Relaxed point defects in BiNbO4 (Pnna)

Each is one defect in a periodic cell, named by the atoms that it adds and removes. Nearby atoms may have rearranged, and its site needn't be the most stable one. Unless it was free, the lattice is the bulk crystal's, which may come from another functional.

One interstitial Cu atom (Bi16CuNb16O64, charge +3), loosely relaxed in r2SCAN:
97
Lattice="11.4203 0 0 5.7101 0 -10.0313 0 11.728 0" pbc="T T T"
O 16.408 3.524 -9.96
O 6.498 8.115 -10.02
O 9.337 8.069 -10.014
O 12.204 8.098 -10.011
O 15.057 8.058 -10.017
O 7.588 3.537 -9.945
O 9.026 1.157 -9.567
O 14.728 1.152 -9.61
O 10.972 10.563 -9.649
O 16.684 10.559 -9.631
Bi 7.141 11.618 -8.912
Bi 12.797 11.671 -8.907
Nb 9.45 2.943 -8.787
Nb 14.803 2.939 -8.777
Cu 6.277 2.965 -8.791
Nb 10.532 8.805 -8.776
Nb 16.245 8.806 -8.777
Bi 12.832 5.953 -8.655
Bi 7.174 6.016 -8.643
O 9.051 4.747 -8.008
O 14.752 4.76 -7.98
O 5.304 7.083 -7.901
O 11.005 7.071 -7.895
O 4.99 2.371 -7.636
O 7.591 2.385 -7.63
O 6.537 9.531 -7.563
O 12.237 9.547 -7.569
O 10.582 2.273 -7.467
O 13.496 2.253 -7.5
O 9.383 9.535 -7.48
O 15.099 9.543 -7.472
O 11.895 4.711 -7.127
O 6.213 4.776 -7.089
O 8.161 7.078 -7.108
O 13.848 7.073 -7.145
Bi 4.292 5.911 -6.421
Bi 9.996 5.879 -6.426
Nb 7.703 8.836 -6.257
Nb 13.393 8.803 -6.283
Nb 12.219 2.981 -6.188
Bi 4.264 11.665 -6.152
Bi 10.003 11.727 -6.135
Nb 6.485 3.039 -6.049
O 6.189 1.221 -5.427
O 11.882 1.178 -5.423
O 8.13 10.593 -5.408
O 13.845 10.578 -5.44
O 4.883 3.691 -5.087
O 13.459 3.643 -4.963
O 7.815 3.712 -4.958
O 10.634 3.652 -5.026
O 3.642 8.114 -5.026
O 6.509 8.124 -4.994
O 9.353 8.106 -5.007
O 12.213 8.114 -5.001
O 3.321 1.191 -4.651
O 9.007 1.219 -4.64
O 5.264 10.59 -4.615
O 10.967 10.583 -4.592
Bi 7.134 11.717 -3.889
Bi 12.845 11.674 -3.913
Nb 3.695 2.914 -3.766
Nb 9.392 2.965 -3.775
Nb 4.842 8.804 -3.764
Nb 10.553 8.804 -3.753
Bi 7.166 5.948 -3.611
Bi 12.878 5.905 -3.641
O 3.326 4.687 -2.918
O 9.055 4.706 -2.89
O 11.007 7.04 -2.894
O 5.293 7.05 -2.909
O 4.968 2.242 -2.562
O 7.78 2.254 -2.554
O 12.259 9.516 -2.557
O 2.148 2.193 -2.544
O 10.623 2.196 -2.5
O 3.688 9.505 -2.453
O 6.542 9.526 -2.55
O 9.398 9.49 -2.432
O 6.181 4.709 -2.127
O 11.907 4.664 -2.134
O 2.431 7.021 -2.098
O 8.152 7.032 -2.063
Nb 12.199 2.842 -1.488
Bi 4.313 5.871 -1.397
Bi 10.005 5.93 -1.378
Nb 6.525 2.911 -1.333
Nb 1.995 8.784 -1.272
Nb 7.685 8.812 -1.25
Bi 4.257 11.727 -1.108
Bi 9.977 11.691 -1.116
O 0.496 1.11 -0.472
O 6.176 1.176 -0.432
O 2.435 10.539 -0.395
O 8.128 10.54 -0.362
O 4.861 3.604 -0.099
O 7.781 3.66 -0.03

One interstitial Cu atom (Bi16CuNb16O64, charge -1), loosely relaxed in r2SCAN:
97
Lattice="11.4203 0 0 5.7101 0 -10.0313 0 11.728 0" pbc="T T T"
O 7.759 3.636 -10.007
O 16.356 3.682 -9.984
O 6.606 8.124 -9.913
O 12.331 8.126 -9.949
O 9.033 1.129 -9.615
O 14.781 1.134 -9.606
O 10.985 10.581 -9.597
O 16.737 10.587 -9.62
Bi 13.371 6.043 -9.229
Bi 7.176 11.687 -8.902
Bi 12.866 11.722 -8.895
Nb 15.145 2.909 -8.751
Cu 11.219 4.905 -8.819
Nb 16.29 8.822 -8.796
Nb 9.324 2.874 -8.697
Nb 10.535 8.77 -8.739
Bi 7.098 5.856 -8.638
O 5.168 6.985 -8.01
O 14.657 4.613 -7.864
O 9.017 4.756 -7.938
O 10.753 7.129 -7.775
O 7.696 2.236 -7.572
O 13.405 2.207 -7.615
O 9.228 9.533 -7.616
O 15.042 9.535 -7.578
O 6.423 9.509 -7.468
O 12.168 9.52 -7.543
O 4.887 2.216 -7.446
O 10.534 2.224 -7.413
O 13.825 7.055 -7.26
O 6.134 4.706 -7.094
O 7.985 7.016 -7.06
O 11.705 4.682 -6.925
Bi 4.205 5.864 -6.438
Nb 13.411 8.759 -6.352
Nb 12.284 2.984 -6.274
Bi 9.873 5.932 -6.282
Nb 7.686 8.832 -6.254
Nb 6.545 2.953 -6.216
Bi 4.3 11.712 -6.158
Bi 10.035 0.041 -6.11
O 13.853 10.556 -5.487
O 11.903 1.148 -5.43
O 6.194 1.162 -5.405
O 8.123 10.584 -5.421
O 9.414 8.134 -5.154
O 3.687 8.08 -5.11
O 4.948 3.621 -5
O 7.824 3.619 -5.017
O 13.522 3.639 -5.012
O 12.272 8.118 -5.006
O 10.694 3.524 -4.853
O 6.555 8.129 -4.903
O 3.326 1.156 -4.633
O 5.258 10.563 -4.61
O 11.016 10.559 -4.622
O 9.056 1.141 -4.548
Bi 7.163 0.011 -3.876
Bi 12.9 11.703 -3.945
Nb 4.825 8.797 -3.796
Nb 10.569 8.793 -3.794
Nb 3.706 2.933 -3.741
Nb 9.414 2.935 -3.678
Bi 12.85 5.829 -3.664
Bi 7.097 5.884 -3.587
O 10.929 6.996 -3.059
O 3.312 4.694 -2.932
O 5.238 7.044 -2.882
O 8.963 4.692 -2.831
O 2.022 2.227 -2.554
O 7.666 2.184 -2.593
O 3.588 9.489 -2.557
O 9.29 9.512 -2.603
O 4.874 2.215 -2.457
O 12.152 9.443 -2.479
O 6.421 9.535 -2.475
O 10.521 2.214 -2.311
O 11.884 4.653 -2.158
O 6.141 4.717 -2.055
O 2.331 7.007 -2.101
O 8.099 7.062 -2.114
Bi 10.006 5.908 -1.359
Nb 6.555 2.909 -1.26
Bi 4.269 5.885 -1.336
Nb 2.004 8.779 -1.265
Nb 7.709 8.88 -1.296
Nb 0.857 2.937 -1.25
Bi 10.058 0.034 -1.123
Bi 4.314 11.694 -1.1
O 8.127 10.618 -0.455
O 0.491 1.162 -0.372
O 6.185 1.156 -0.39
O 2.424 10.564 -0.435
O 9.473 8.234 -0.156
O 7.841 3.559 -0.066
O 3.753 8.083 -0.131
O 4.863 3.527 -0.012

One interstitial Cu atom (Bi16CuNb16O64, atomic moments summing to 0.9 μB), loosely relaxed in r2SCAN:
97
Lattice="11.4203 0 0 5.7101 0 -10.0313 0 11.728 0" pbc="T T T"
O 7.791 3.633 -10.027
O 16.358 3.647 -10.013
O 10.642 3.618 -9.947
O 6.578 8.108 -9.942
O 12.317 8.1 -9.939
O 9.045 1.133 -9.623
O 14.756 1.15 -9.641
O 10.987 10.56 -9.616
O 16.716 10.578 -9.61
Bi 13.37 6.046 -9.131
Bi 12.877 0.015 -8.913
Bi 7.156 11.68 -8.902
Nb 15.146 2.909 -8.753
Cu 10.974 5.198 -8.838
Nb 10.542 8.769 -8.781
Nb 16.283 8.809 -8.778
Nb 9.337 2.851 -8.704
Bi 7.113 5.86 -8.6
O 14.713 4.643 -7.884
O 9.016 4.711 -7.887
O 5.208 7.003 -7.948
O 10.745 6.992 -7.917
O 7.707 2.238 -7.583
O 13.415 2.22 -7.638
O 9.271 9.47 -7.598
O 4.887 2.211 -7.463
O 6.462 9.504 -7.49
O 12.148 9.453 -7.523
O 15.05 9.518 -7.545
O 10.545 2.217 -7.421
O 13.831 7.041 -7.209
O 6.133 4.697 -7.086
O 11.758 4.692 -6.987
O 8.017 6.987 -7.02
Bi 4.23 5.867 -6.394
Nb 12.287 2.999 -6.299
Bi 9.901 5.931 -6.252
Nb 13.411 8.772 -6.317
Nb 6.553 2.947 -6.219
Nb 7.693 8.822 -6.245
Bi 4.296 11.714 -6.152
Bi 10.047 0.037 -6.121
O 13.841 10.556 -5.468
O 6.197 1.149 -5.424
O 11.903 1.152 -5.444
O 8.141 10.567 -5.415
O 3.687 8.069 -5.099
O 9.434 8.116 -5.142
O 4.954 3.596 -4.996
O 7.819 3.618 -5.019
O 13.531 3.631 -5.035
O 12.271 8.095 -4.98
O 10.686 3.556 -4.898
O 6.558 8.13 -4.905
O 3.338 1.148 -4.611
O 9.046 1.146 -4.576
O 5.269 10.563 -4.618
O 11 10.565 -4.608
Bi 7.167 0.012 -3.891
Bi 12.889 0.005 -3.931
Nb 4.819 8.811 -3.794
Nb 10.577 8.802 -3.784
Nb 3.702 2.93 -3.74
Nb 9.427 2.925 -3.704
Bi 12.831 5.835 -3.687
Bi 7.097 5.883 -3.583
O 3.29 4.711 -2.964
O 10.93 6.992 -3.021
O 8.977 4.691 -2.872
O 5.237 7.05 -2.903
O 2.009 2.237 -2.57
O 7.682 2.209 -2.574
O 3.587 9.508 -2.56
O 9.299 9.462 -2.565
O 6.423 9.522 -2.466
O 12.15 9.465 -2.487
O 10.544 2.201 -2.359
O 4.847 2.252 -2.408
O 6.12 4.718 -2.064
O 11.873 4.669 -2.144
O 2.333 7.027 -2.141
O 8.085 7.028 -2.072
Bi 4.22 5.911 -1.404
Bi 10.022 5.869 -1.401
Nb 1.989 8.79 -1.264
Nb 7.702 8.858 -1.287
Nb 0.86 2.937 -1.242
Nb 6.561 2.937 -1.249
Bi 10.054 0.026 -1.13
Bi 4.317 11.695 -1.119
O 0.489 1.153 -0.386
O 6.174 1.169 -0.386
O 2.42 10.564 -0.429
O 8.134 10.596 -0.446
O 3.736 8.099 -0.156
O 7.826 3.64 -0.052
O 9.426 8.162 -0.08

One interstitial Cu atom (Bi16CuNb16O64, charge +2, atomic moments summing to 0.9 μB), loosely relaxed in r2SCAN:
97
Lattice="11.4203 0 0 5.7101 0 -10.0313 0 11.728 0" pbc="T T T"
O 7.638 3.563 -9.995
O 13.434 3.654 -10.011
O 6.506 8.11 -10.016
O 9.34 8.068 -10.019
O 12.206 8.101 -10.011
O 15.062 8.076 -10.023
O 14.721 1.146 -9.607
O 9.021 1.154 -9.576
O 10.968 10.563 -9.648
O 16.687 10.562 -9.637
Bi 7.146 11.638 -8.919
Bi 12.809 11.691 -8.909
Nb 9.435 2.946 -8.784
Nb 14.9 2.94 -8.779
Cu 6.238 2.973 -8.785
Nb 10.534 8.806 -8.777
Nb 16.253 8.808 -8.778
Bi 12.837 5.932 -8.651
Bi 7.173 6.001 -8.642
O 9.045 4.75 -7.997
O 14.743 4.758 -7.972
O 5.298 7.071 -7.909
O 10.996 7.07 -7.896
O 13.441 2.26 -7.55
O 7.643 2.356 -7.574
O 6.533 9.53 -7.56
O 12.235 9.537 -7.568
O 4.898 2.342 -7.539
O 10.582 2.273 -7.476
O 9.376 9.537 -7.488
O 15.098 9.531 -7.482
O 11.884 4.726 -7.116
O 6.203 4.751 -7.105
O 8.15 7.076 -7.11
O 13.844 7.065 -7.134
Bi 4.297 5.895 -6.419
Bi 9.995 5.877 -6.419
Nb 7.704 8.836 -6.256
Nb 13.402 8.808 -6.287
Nb 12.244 2.97 -6.224
Bi 9.994 0.017 -6.136
Nb 6.535 3.007 -6.073
Bi 4.287 11.69 -6.147
O 6.176 1.21 -5.392
O 11.878 1.177 -5.428
O 8.121 10.596 -5.407
O 13.848 10.584 -5.443
O 4.916 3.699 -5.061
O 10.624 3.646 -5.035
O 13.473 3.645 -4.986
O 3.649 8.115 -5.027
O 6.51 8.122 -4.997
O 9.359 8.115 -5.021
O 12.221 8.123 -5
O 7.807 3.71 -4.937
O 3.32 1.193 -4.66
O 9 1.213 -4.629
O 5.265 10.59 -4.597
O 10.967 10.589 -4.6
Bi 7.139 11.718 -3.87
Bi 12.851 11.697 -3.917
Nb 3.72 2.925 -3.779
Nb 9.425 2.955 -3.757
Nb 4.847 8.8 -3.761
Nb 10.557 8.809 -3.759
Bi 12.877 5.905 -3.657
Bi 7.168 5.925 -3.609
O 3.315 4.689 -2.922
O 9.051 4.703 -2.881
O 5.285 7.04 -2.909
O 11.002 7.038 -2.915
O 2.131 2.193 -2.569
O 12.253 9.514 -2.552
O 4.95 2.242 -2.543
O 10.652 2.185 -2.517
O 7.791 2.251 -2.529
O 3.687 9.494 -2.452
O 6.544 9.512 -2.55
O 9.397 9.494 -2.445
O 11.893 4.675 -2.161
O 6.175 4.706 -2.122
O 2.421 7.019 -2.102
O 8.152 7.027 -2.064
Nb 12.248 2.879 -1.457
Bi 4.301 5.858 -1.397
Bi 10.021 5.91 -1.381
Nb 6.546 2.921 -1.299
Nb 1.997 8.786 -1.274
Nb 7.694 8.808 -1.245
Bi 4.263 0.008 -1.112
Bi 9.985 11.711 -1.116
O 0.485 1.135 -0.454
O 6.165 1.164 -0.433
O 2.429 10.543 -0.398
O 8.122 10.551 -0.378
O 4.858 3.607 -0.088
O 10.6 3.547 -0.019

One interstitial Mg atom (Bi16MgNb16O64, charge +2), loosely relaxed in r2SCAN:
97
Lattice="11.4203 0 0 5.7101 0 -10.0313 0 11.728 0" pbc="T T T"
O 6.519 8.143 -9.996
O 15.054 8.118 -10.028
O 9.364 8.16 -10.003
O 13.399 3.625 -9.931
O 9.035 1.342 -9.835
O 14.702 1.174 -9.587
O 16.689 10.585 -9.622
O 10.947 10.606 -9.547
Bi 7.135 0.016 -8.967
Bi 12.818 0.022 -8.879
Nb 16.263 8.819 -8.786
Nb 15.1 2.931 -8.734
Bi 7.173 5.915 -8.653
Nb 10.58 8.802 -8.723
Nb 9.45 2.92 -8.56
Bi 12.861 5.844 -8.619
O 5.311 7.053 -7.95
O 9.045 4.694 -7.869
O 14.736 4.725 -7.914
O 10.99 7.033 -7.891
O 12.27 9.52 -7.572
O 7.845 2.188 -7.544
O 10.737 2.155 -7.499
O 4.955 2.273 -7.529
O 13.527 2.265 -7.453
O 6.546 9.547 -7.549
O 15.13 9.526 -7.456
O 9.415 9.5 -7.416
O 6.192 4.703 -7.169
O 11.878 4.681 -7.091
O 8.142 7.036 -7.092
O 13.852 7.049 -7.123
Bi 4.308 5.937 -6.431
Nb 6.591 2.952 -6.307
Bi 10.013 5.931 -6.339
Nb 7.708 8.825 -6.271
Nb 13.416 8.801 -6.258
Nb 12.302 2.942 -6.202
Bi 4.27 11.685 -6.185
Bi 9.998 11.689 -6.084
O 6.15 1.212 -5.448
O 11.889 1.199 -5.351
O 8.133 10.572 -5.376
O 13.831 10.591 -5.417
O 10.618 3.623 -5.054
O 4.975 3.72 -5.065
O 7.768 3.653 -5.025
O 3.657 8.116 -5.044
O 6.517 8.125 -4.99
O 9.374 8.09 -5.003
O 12.21 8.121 -5.004
O 13.515 3.728 -4.933
O 3.32 1.205 -4.646
O 8.987 1.191 -4.623
O 5.254 10.599 -4.631
O 10.985 10.594 -4.542
Nb 3.718 2.966 -3.955
Bi 7.118 0.047 -3.906
Bi 12.854 11.705 -3.855
Nb 9.386 2.965 -3.793
Nb 4.862 8.824 -3.791
Nb 10.552 8.802 -3.727
Bi 7.139 5.883 -3.64
Bi 12.893 5.881 -3.542
O 5.267 7.043 -2.958
O 9.019 4.742 -2.949
O 11.015 7.062 -2.879
O 3.333 4.588 -2.681
O 7.724 2.296 -2.552
O 10.538 2.216 -2.487
O 1.984 2.301 -2.466
O 4.799 2.29 -2.465
O 3.686 9.48 -2.471
O 12.262 9.508 -2.543
O 6.5 9.553 -2.523
O 9.379 9.506 -2.435
O 6.192 4.743 -2.063
O 11.8 4.729 -2.118
O 8.104 7.066 -2.121
O 2.451 7.021 -2.017
Bi 9.952 5.912 -1.391
Bi 4.387 6.011 -1.329
Nb 12.036 2.948 -1.244
Mg 3.386 2.967 -1.241
Nb 6.57 2.954 -1.24
Nb 2.005 8.817 -1.242
Nb 7.673 8.817 -1.25
Bi 4.358 11.628 -1.147
Bi 9.925 11.71 -1.104
O 0.37 1.164 -0.4
O 6.178 1.164 -0.439
O 2.435 10.615 -0.44
O 8.086 10.564 -0.353
O 10.503 3.672 -0.059
O 1.963 3.612 -0.018
O 4.794 3.642 -0.024
O 6.465 8.097 -0.001

One interstitial Mg atom (Bi16MgNb16O64), loosely relaxed in r2SCAN:
97
Lattice="11.4203 0 0 5.7101 0 -10.0313 0 11.728 0" pbc="T T T"
O 7.673 3.567 -10.017
O 16.289 3.594 -10.03
O 13.405 3.671 -10
O 6.604 8.119 -10.01
O 12.274 8.152 -9.957
O 14.684 1.156 -9.666
O 9.021 1.17 -9.59
O 10.99 10.604 -9.628
O 16.699 10.604 -9.606
Bi 7.554 6.075 -9.192
Bi 7.128 11.698 -8.879
Bi 12.832 11.697 -8.916
Nb 9.446 2.928 -8.765
Nb 14.917 2.903 -8.774
Nb 10.584 8.84 -8.777
Bi 12.82 5.882 -8.657
Nb 16.279 8.783 -8.746
Mg 6.261 3.468 -8.641
O 14.725 4.751 -7.987
O 10.921 7.011 -7.991
O 8.988 4.657 -7.92
O 5.199 7.133 -7.858
O 4.883 2.347 -7.59
O 7.606 2.339 -7.574
O 6.536 9.562 -7.596
O 13.428 2.242 -7.538
O 10.603 2.251 -7.471
O 12.21 9.517 -7.53
O 15.048 9.544 -7.53
O 9.39 9.571 -7.51
O 8.165 7.093 -7.303
O 11.874 4.719 -7.091
O 13.788 7.039 -7.129
O 6.124 4.599 -7.011
Bi 9.935 5.879 -6.453
Bi 4.332 5.858 -6.447
Nb 7.711 8.765 -6.353
Nb 13.426 8.788 -6.287
Nb 12.243 2.964 -6.201
Bi 4.281 11.714 -6.115
Bi 9.981 11.71 -6.144
Nb 6.581 2.967 -6.018
O 6.165 1.144 -5.389
O 11.882 1.169 -5.414
O 8.137 10.548 -5.447
O 13.846 10.574 -5.439
O 3.658 8.102 -5.084
O 6.516 8.127 -5.064
O 9.359 8.06 -5.08
O 10.633 3.621 -5.008
O 13.489 3.619 -4.959
O 12.241 8.11 -4.973
O 4.947 3.576 -4.923
O 7.836 3.721 -4.886
O 3.323 1.166 -4.584
O 8.998 1.193 -4.634
O 10.965 10.548 -4.637
O 5.285 10.551 -4.631
Bi 7.144 11.615 -3.895
Bi 12.866 11.702 -3.915
Nb 4.849 8.743 -3.781
Nb 10.542 8.776 -3.8
Nb 3.69 2.944 -3.679
Nb 9.421 2.929 -3.73
Bi 7.155 5.908 -3.59
Bi 12.87 5.914 -3.63
O 5.281 7.038 -2.986
O 10.977 7.024 -2.913
O 3.263 4.662 -2.787
O 9.074 4.67 -2.837
O 6.533 9.47 -2.553
O 2.069 2.112 -2.536
O 7.797 2.201 -2.507
O 10.657 2.172 -2.491
O 9.349 9.49 -2.532
O 12.176 9.524 -2.534
O 3.636 9.559 -2.536
O 4.867 2.196 -2.402
O 6.195 4.609 -2.211
O 2.441 7.1 -2.166
O 11.897 4.703 -2.099
O 8.116 6.984 -2.014
Nb 0.819 2.875 -1.399
Nb 6.553 2.939 -1.304
Bi 10.04 5.868 -1.324
Nb 7.723 8.792 -1.253
Nb 2.029 8.893 -1.329
Bi 4.193 5.912 -1.192
Bi 4.298 0.054 -1.119
Bi 10.002 11.692 -1.106
O 6.149 1.182 -0.376
O 2.384 10.629 -0.437
O 8.122 10.577 -0.431
O 0.435 1.225 -0.331
O 9.428 8.139 -0.074
O 3.729 8.233 -0.095
O 4.865 3.689 -0.032

One interstitial Mg atom (Bi16MgNb16O64, charge +1, atomic moments summing to 0.8 μB), loosely relaxed in r2SCAN:
97
Lattice="11.4203 0 0 5.7101 0 -10.0313 0 11.728 0" pbc="T T T"
O 7.729 3.625 -9.97
O 13.463 3.687 -10.001
O 12.263 8.083 -10.005
O 15.045 8.145 -10.013
O 10.593 3.659 -9.928
O 9.026 1.106 -9.652
O 14.721 1.171 -9.656
O 10.97 10.548 -9.659
O 16.689 10.572 -9.64
Bi 13.554 6.123 -9.117
Bi 12.842 0.007 -8.933
Bi 7.106 11.641 -8.923
Nb 15.143 2.918 -8.764
Nb 10.541 8.767 -8.79
Nb 16.288 8.809 -8.763
Nb 9.281 2.779 -8.73
Mg 10.953 5.124 -8.7
Bi 7.174 5.845 -8.62
O 5.256 7.016 -7.957
O 9.125 4.747 -7.939
O 14.794 4.675 -7.873
O 10.753 6.975 -7.95
O 13.456 2.232 -7.591
O 12.197 9.441 -7.6
O 6.52 9.513 -7.562
O 9.312 9.479 -7.576
O 4.922 2.224 -7.513
O 7.739 2.247 -7.538
O 10.556 2.23 -7.461
O 15.11 9.546 -7.497
O 13.911 7.068 -7.199
O 6.195 4.708 -7.096
O 11.819 4.697 -7.032
O 8.038 6.983 -7.01
Bi 4.32 5.878 -6.377
Nb 12.283 2.994 -6.302
Nb 13.416 8.789 -6.325
Bi 4.265 0.001 -6.171
Nb 6.537 2.952 -6.197
Bi 9.89 6.011 -6.213
Nb 7.698 8.834 -6.249
Bi 10.015 0.059 -6.128
O 11.868 1.161 -5.452
O 13.809 10.576 -5.479
O 6.171 1.16 -5.424
O 8.115 10.57 -5.404
O 4.909 3.612 -5.058
O 3.647 8.093 -5.066
O 9.415 8.124 -5.139
O 12.233 8.085 -5.054
O 7.778 3.62 -4.97
O 13.477 3.624 -4.988
O 6.518 8.142 -4.962
O 10.646 3.59 -4.94
O 3.318 1.152 -4.609
O 9.02 1.154 -4.57
O 5.248 10.581 -4.639
O 10.977 10.571 -4.631
Bi 7.134 0.015 -3.887
Bi 12.848 0.006 -3.94
Nb 3.696 2.917 -3.756
Nb 4.82 8.829 -3.81
Nb 10.587 8.816 -3.782
Nb 9.427 2.929 -3.72
Bi 12.846 5.823 -3.743
Bi 7.137 5.873 -3.567
O 10.951 6.986 -3.073
O 3.317 4.745 -3.013
O 9.004 4.696 -2.865
O 5.255 7.059 -2.934
O 12.196 9.464 -2.571
O 7.72 2.237 -2.503
O 2.054 2.256 -2.529
O 9.339 9.448 -2.532
O 3.629 9.528 -2.528
O 6.453 9.542 -2.519
O 10.585 2.205 -2.406
O 4.878 2.295 -2.449
O 11.916 4.675 -2.166
O 2.367 7.035 -2.194
O 6.131 4.734 -2.056
O 8.118 7.034 -2.062
Bi 4.207 5.931 -1.482
Bi 10.103 5.861 -1.439
Nb 1.986 8.779 -1.288
Nb 7.685 8.853 -1.301
Nb 0.846 2.924 -1.249
Nb 6.552 2.945 -1.22
Bi 4.29 11.658 -1.163
Bi 10.014 0.043 -1.142
O 2.388 10.56 -0.455
O 8.114 10.595 -0.451
O 0.459 1.152 -0.399
O 6.135 1.178 -0.394
O 3.683 8.105 -0.129
O 10.597 3.658 -0.042
O 0.805 8.104 0

One interstitial Cl atom (Bi16ClNb16O64, charge -1), loosely relaxed in r2SCAN:
97
Lattice="11.4203 0 0 5.7101 0 -10.0313 0 11.728 0" pbc="T T T"
O 16.519 3.431 -9.943
O 12.295 7.892 -9.913
O 6.572 8.118 -9.935
O 11.192 10.225 -9.923
O 16.712 10.501 -9.726
O 14.802 1.049 -9.551
Bi 7.108 0.046 -9.091
Bi 12.895 11.655 -8.963
Nb 9.264 3.044 -8.869
Cl 10.031 0.601 -8.765
Nb 15.155 2.876 -8.774
Nb 10.56 8.727 -8.782
Nb 16.239 8.793 -8.788
Bi 7.128 5.946 -8.671
Bi 12.806 5.884 -8.634
O 14.766 4.717 -8.052
O 9.052 4.862 -8.044
O 10.964 7.039 -7.864
O 5.245 7.104 -7.841
O 7.688 2.336 -7.63
O 13.344 2.3 -7.647
O 9.341 9.512 -7.569
O 15.026 9.561 -7.574
O 12.159 9.541 -7.529
O 6.463 9.56 -7.478
O 4.807 2.218 -7.378
O 10.465 2.752 -7.26
O 6.125 4.721 -7.154
O 13.836 7.088 -7.193
O 8.081 7.071 -7.065
O 11.97 4.903 -6.914
Bi 4.235 5.824 -6.45
Bi 9.977 5.821 -6.359
Nb 6.59 3 -6.254
Nb 12.195 2.973 -6.318
Nb 7.717 8.841 -6.294
Nb 13.392 8.825 -6.287
Bi 4.359 11.694 -6.142
Bi 10.031 11.636 -5.972
O 13.82 10.601 -5.466
O 6.219 1.199 -5.415
O 11.883 1.219 -5.365
O 8.129 10.581 -5.362
O 7.881 3.726 -5.118
O 13.535 3.688 -5.074
O 3.686 8.168 -5.085
O 9.435 8.175 -5.079
O 4.993 3.699 -5.007
O 12.245 8.129 -4.989
O 6.551 8.166 -4.922
O 10.768 3.826 -4.806
O 3.324 1.184 -4.705
O 9.05 1.205 -4.581
O 5.236 10.628 -4.477
O 10.996 10.601 -4.389
Bi 7.171 0.113 -3.855
Bi 12.916 0.066 -3.886
Nb 3.721 2.934 -3.832
Nb 4.921 8.736 -3.816
Nb 9.5 2.96 -3.716
Bi 12.793 5.643 -3.658
Nb 10.581 8.735 -3.708
Bi 7.104 5.789 -3.573
O 3.3 4.688 -2.958
O 8.956 4.677 -2.855
O 10.918 6.946 -2.913
O 5.209 6.998 -2.903
O 1.944 2.31 -2.723
O 7.675 2.297 -2.74
O 4.86 2.195 -2.537
O 12.234 9.418 -2.481
O 10.614 2.299 -2.408
O 9.352 9.376 -2.437
O 3.728 9.466 -2.428
O 6.49 9.471 -2.435
O 6.118 4.662 -2.063
O 2.377 6.983 -2.125
O 8.096 6.962 -2.059
O 11.896 4.649 -2.018
Bi 4.203 5.8 -1.371
Bi 10.006 5.799 -1.355
Nb 6.573 2.836 -1.284
Nb 2.026 8.708 -1.268
Bi 4.386 11.366 -1.322
Nb 1.039 2.835 -1.157
Nb 7.68 8.714 -1.208
Bi 9.936 11.652 -1.178
O 6.412 0.953 -0.679
O 11.767 0.988 -0.657
O 2.505 10.556 -0.441
O 8.224 10.392 -0.302
O 2.515 1.78 -0.119
O 7.882 3.486 -0.119
O 2.212 4.126 -0.107
O 4.983 3.418 -0.005
O 3.659 7.971 -0.003
O 9.421 7.968 -0.025

One interstitial Cl atom (Bi16ClNb16O64, charge +1), loosely relaxed in r2SCAN:
97
Lattice="11.4203 0 0 5.7101 0 -10.0313 0 11.728 0" pbc="T T T"
O 9.333 8.027 -9.988
Cl 16.807 3.928 -9.698
O 10.942 10.498 -9.675
O 16.706 10.571 -9.688
O 9.041 1.106 -9.59
O 13.02 3.465 -9.581
O 14.756 1.125 -9.506
Bi 7.149 0.018 -8.958
Bi 12.757 11.582 -8.9
Nb 10.544 8.758 -8.761
Nb 16.304 8.798 -8.847
Nb 9.384 2.919 -8.747
Bi 7.255 5.991 -8.654
Bi 12.901 5.811 -8.575
Nb 14.75 2.756 -8.394
O 9.111 4.734 -7.962
O 5.305 7.013 -8.011
O 11.032 7.025 -7.894
O 14.707 4.627 -7.692
O 12.282 9.493 -7.663
O 7.707 2.297 -7.636
O 6.54 9.485 -7.571
O 15.123 9.467 -7.574
O 10.619 2.279 -7.499
O 9.407 9.518 -7.466
O 13.37 2.054 -7.334
O 4.809 2.219 -7.328
O 6.292 4.772 -7.075
O 13.924 7.029 -7.124
O 8.179 7.068 -7.085
O 11.931 4.73 -6.998
Bi 4.41 5.924 -6.385
Bi 10.01 5.9 -6.366
Nb 6.567 2.957 -6.264
Nb 7.714 8.831 -6.256
Nb 13.445 8.782 -6.333
Bi 4.389 11.691 -6.198
Bi 9.957 0.028 -6.078
Nb 12.1 2.984 -6.038
O 13.863 10.585 -5.564
O 6.235 1.146 -5.441
O 8.11 10.569 -5.361
O 11.818 1.154 -5.324
O 4.964 3.725 -5.063
O 12.234 8.118 -5.095
O 10.554 3.604 -5.016
O 6.509 8.08 -5.014
O 9.377 8.098 -5.049
O 3.663 8.161 -5.034
O 7.759 3.527 -4.935
O 13.448 3.542 -4.866
O 3.385 1.153 -4.718
O 11.018 10.542 -4.669
O 5.268 10.572 -4.567
O 9.048 1.132 -4.466
Bi 12.936 11.638 -3.966
Nb 3.836 2.874 -3.825
Nb 4.89 8.765 -3.758
Nb 10.58 8.816 -3.799
Bi 7.097 11.716 -3.841
Bi 12.973 5.851 -3.676
Nb 9.351 2.904 -3.595
Bi 7.127 5.813 -3.638
O 11.076 7.016 -3.062
O 9.067 4.773 -3.004
O 3.368 4.589 -2.877
O 5.266 6.979 -2.929
O 5.082 2.185 -2.608
O 12.303 9.446 -2.609
O 6.568 9.503 -2.575
O 2.33 1.967 -2.534
O 10.733 2.301 -2.452
O 9.437 9.503 -2.486
O 3.728 9.451 -2.426
O 7.903 2.315 -2.319
O 11.978 4.603 -2.26
O 8.153 7.056 -2.191
O 2.455 6.966 -2.084
O 6.274 4.702 -2
Nb 1.102 2.855 -1.486
Bi 10.011 6.042 -1.515
Bi 4.327 5.797 -1.36
Nb 2.038 8.769 -1.298
Nb 7.708 8.787 -1.258
Bi 9.976 0.059 -1.094
Nb 6.482 2.888 -1.121
Bi 4.246 11.693 -1.15
O 6.152 1.047 -0.47
O 0.506 1.199 -0.481
O 2.4 10.538 -0.422
O 8.127 10.54 -0.398
O 4.74 3.532 -0.177
O 2.091 3.635 -0.063
O 9.494 3.873 -0.119
O 9.395 8.069 -0.093
O 0.821 8.082 -0.026
O 6.499 8.068 -0.036
